Relaxed structures: Fm-3m PbTe(100) on Pa-3 RuTe2(100)

2 cells of PbTe(100) on 1 of RuTe2(100), with [010] along [010]; the film is strained by −1.4% and −1.4% in the plane and +0.3% along its normal. The learned potential PET-MAD placed the film on the substrate, for up to three pairs of terminations. DFT then relaxed up to 6 Å on each side of the interface, with the rest of the substrate held and the rest of the film rigid, and the same atoms of each slab alone.

The interface (14 Pb, 14 Ru and 42 Te atoms), relaxed in r2SCAN+rVV10:
70
Lattice="6.4169 0 0 0 6.4169 0 0 0 56" pbc="T T F"
Te 5.562 2.361 6.559
Te 4.054 5.566 6.558
Ru 6.342 0.066 7.528
Ru 3.275 3.271 7.528
Te 2.391 0.839 8.11
Te 0.813 4.051 8.105
Te 5.585 0.839 9.797
Te 4.038 4.048 9.795
Ru 6.411 3.206 10.583
Ru 3.214 6.415 10.583
Te 2.395 2.395 11.397
Te 0.814 5.603 11.397
Te 5.603 2.395 12.978
Te 4.022 5.603 12.978
Ru 0 0 13.792
Ru 3.208 3.208 13.792
Te 2.395 0.814 14.605
Te 0.814 4.022 14.605
Te 5.603 0.814 16.186
Te 4.022 4.022 16.186
Ru 3.208 0 17
Ru 0 3.208 17
Te 2.395 2.395 17.814
Te 0.814 5.603 17.814
Te 5.603 2.395 19.395
Te 4.022 5.603 19.395
Ru 0 0 20.209
Ru 3.208 3.208 20.209
Te 2.395 0.814 21.023
Te 0.814 4.022 21.023
Te 5.604 0.823 22.6
Te 4.031 4.031 22.599
Ru 3.215 0.003 23.422
Ru 0.004 3.212 23.422
Te 2.405 2.406 24.216
Te 0.818 5.614 24.214
Te 5.589 2.37 25.84
Te 4.058 5.579 25.838
Ru 3.197 3.191 26.599
Ru 0.034 6.397 26.597
Te 2.393 0.846 27.331
Te 0.836 4.051 27.34
Te 6.015 0.463 29.28
Te 3.644 3.694 29.29
Pb 3.163 0.158 30.165
Pb 0.085 3.313 30.184
Te 5.275 1.753 33.235
Pb 2.123 1.807 33.261
Te 2.093 4.962 33.264
Pb 5.347 5.019 33.273
Te 2.079 1.754 36.392
Pb 5.288 1.754 36.392
Pb 2.079 4.962 36.392
Te 5.288 4.962 36.392
Pb 2.079 1.754 39.656
Te 5.288 1.754 39.656
Te 2.079 4.962 39.656
Pb 5.288 4.962 39.656
Te 2.079 1.754 42.92
Pb 5.288 1.754 42.92
Pb 2.079 4.962 42.92
Te 5.288 4.962 42.92
Te 5.293 1.745 46.199
Te 2.085 4.954 46.199
Pb 2.085 1.75 46.312
Pb 5.294 4.958 46.312
Pb 5.287 1.761 49.28
Pb 2.078 4.97 49.28
Te 2.079 1.753 49.447
Te 5.287 4.961 49.447

The strained slab of Fm-3m PbTe(100) alone (14 Pb and 14 Te atoms), relaxed in r2SCAN+rVV10:
28
Lattice="6.4169 0 0 0 6.4169 0 0 0 33.6" pbc="T T F"
Te 2.148 1.815 7.01
Te 5.353 5.017 7.009
Pb 5.353 1.82 7.178
Pb 2.143 5.032 7.177
Pb 2.153 1.805 10.149
Pb 5.364 5.018 10.148
Te 5.361 1.806 10.258
Te 2.156 5.009 10.259
Te 2.148 1.81 13.535
Pb 5.356 1.81 13.535
Pb 2.148 5.018 13.535
Te 5.356 5.018 13.535
Pb 2.148 1.81 16.799
Te 5.356 1.81 16.799
Te 2.148 5.018 16.799
Pb 5.356 5.018 16.799
Te 2.148 1.81 20.063
Pb 5.356 1.81 20.063
Pb 2.148 5.018 20.063
Te 5.356 5.018 20.063
Te 5.362 1.801 23.343
Te 2.154 5.01 23.343
Pb 2.154 1.806 23.456
Pb 5.362 5.014 23.456
Pb 5.355 1.817 26.423
Pb 2.147 5.026 26.423
Te 2.148 1.809 26.591
Te 5.356 5.017 26.591
